Relaxed structures: Si/Si0.96875Sn0.03125 on Si(110)

Each layer is strained to the substrate's lattice, and an alloy is one quasirandom cell.

A superlattice of the two layers (Si126Sn2), relaxed in r2SCAN:
128
Lattice="7.682 0 0 0 10.864 0 0 0 30.867" pbc="T T T"
Si 3.841 0.009 0.943
Si 0 5.438 0.95
Si 0 0.053 0.985
Si 1.898 4.039 0.974
Si 5.784 4.039 0.974
Si 1.898 9.543 0.969
Si 5.784 9.543 0.969
Si 3.841 5.326 1.107
Si 0 1.355 2.928
Si 3.841 1.355 2.879
Si 1.91 2.703 2.904
Si 5.772 2.703 2.904
Si 0 6.788 2.878
Si 3.841 6.787 2.928
Si 1.919 8.148 2.873
Si 5.763 8.148 2.873
Si 1.924 4.078 4.813
Si 5.758 4.078 4.813
Si 0 5.433 4.805
Si 3.841 5.44 4.846
Si 1.925 9.493 4.808
Si 5.757 9.493 4.808
Si 0 10.841 4.824
Si 3.841 10.859 4.802
Si 0 1.351 6.734
Si 3.841 1.353 6.726
Si 1.92 2.712 6.73
Si 5.762 2.712 6.73
Si 0 6.786 6.731
Si 1.922 8.143 6.735
Si 5.76 8.143 6.735
Si 3.841 6.787 6.76
Si 1.919 4.067 8.655
Si 5.763 4.067 8.655
Si 0 5.427 8.653
Si 3.841 5.423 8.665
Si 1.92 9.504 8.654
Si 5.762 9.504 8.654
Si 0 10.862 8.656
Si 3.841 10.862 8.652
Si 0 1.353 10.576
Si 3.841 1.353 10.576
Si 1.919 2.71 10.576
Si 5.763 2.71 10.576
Si 0 6.786 10.576
Si 3.841 6.786 10.576
Si 1.921 8.145 10.576
Si 5.761 8.145 10.576
Si 1.919 4.067 12.497
Si 5.763 4.067 12.497
Si 0 5.428 12.499
Si 3.841 5.423 12.486
Si 1.92 9.504 12.498
Si 5.762 9.504 12.498
Si 0 10.862 12.495
Si 3.841 10.862 12.5
Si 0 1.351 14.418
Si 3.841 1.353 14.426
Si 1.92 2.712 14.422
Si 5.762 2.712 14.422
Si 0 6.786 14.421
Si 3.841 6.787 14.392
Si 1.922 8.143 14.416
Si 5.76 8.143 14.416
Si 1.923 4.078 16.338
Si 5.759 4.078 16.338
Si 0 5.433 16.346
Si 3.841 5.44 16.306
Si 1.925 9.493 16.344
Si 5.757 9.493 16.344
Si 0 10.842 16.327
Si 3.841 10.859 16.35
Si 0 1.355 18.223
Si 1.91 2.703 18.247
Si 5.772 2.703 18.247
Si 3.841 6.787 18.223
Si 3.841 1.355 18.273
Si 0 6.788 18.274
Si 1.919 8.148 18.278
Si 5.763 8.148 18.278
Si 3.841 5.326 20.043
Si 3.841 0.01 20.208
Si 0 0.053 20.167
Si 1.897 4.038 20.177
Si 5.785 4.038 20.177
Si 0 5.438 20.202
Si 1.898 9.543 20.183
Si 5.784 9.543 20.183
Si 0 1.365 22.134
Si 3.841 1.36 22.142
Si 1.922 2.723 22.138
Si 5.76 2.723 22.138
Si 0 6.796 22.138
Sn 3.841 6.785 22.103
Si 1.805 8.256 22.134
Si 5.877 8.256 22.134
Si 0 0.034 24.089
Si 3.841 0.007 24.075
Si 1.902 4.05 24.091
Si 5.78 4.05 24.091
Si 0 5.443 24.076
Si 1.903 9.533 24.092
Si 5.779 9.533 24.092
Si 3.841 5.347 24.176
Si 0 1.359 26.009
Si 3.841 1.358 26.009
Si 1.902 2.698 26.009
Si 5.78 2.698 26.009
Si 0 6.792 26.009
Si 3.841 6.788 26.009
Si 1.917 8.153 26.01
Si 5.765 8.153 26.01
Si 3.841 5.346 27.842
Si 0 0.034 27.929
Si 3.841 0.007 27.944
Si 1.902 4.05 27.928
Si 5.78 4.05 27.928
Si 0 5.443 27.942
Si 1.902 9.533 27.927
Si 5.78 9.533 27.927
Si 0 1.364 29.885
Si 3.841 1.359 29.877
Si 1.922 2.723 29.881
Si 5.76 2.723 29.881
Si 0 6.795 29.881
Sn 3.841 6.785 29.915
Si 1.804 8.256 29.885
Si 5.878 8.256 29.885
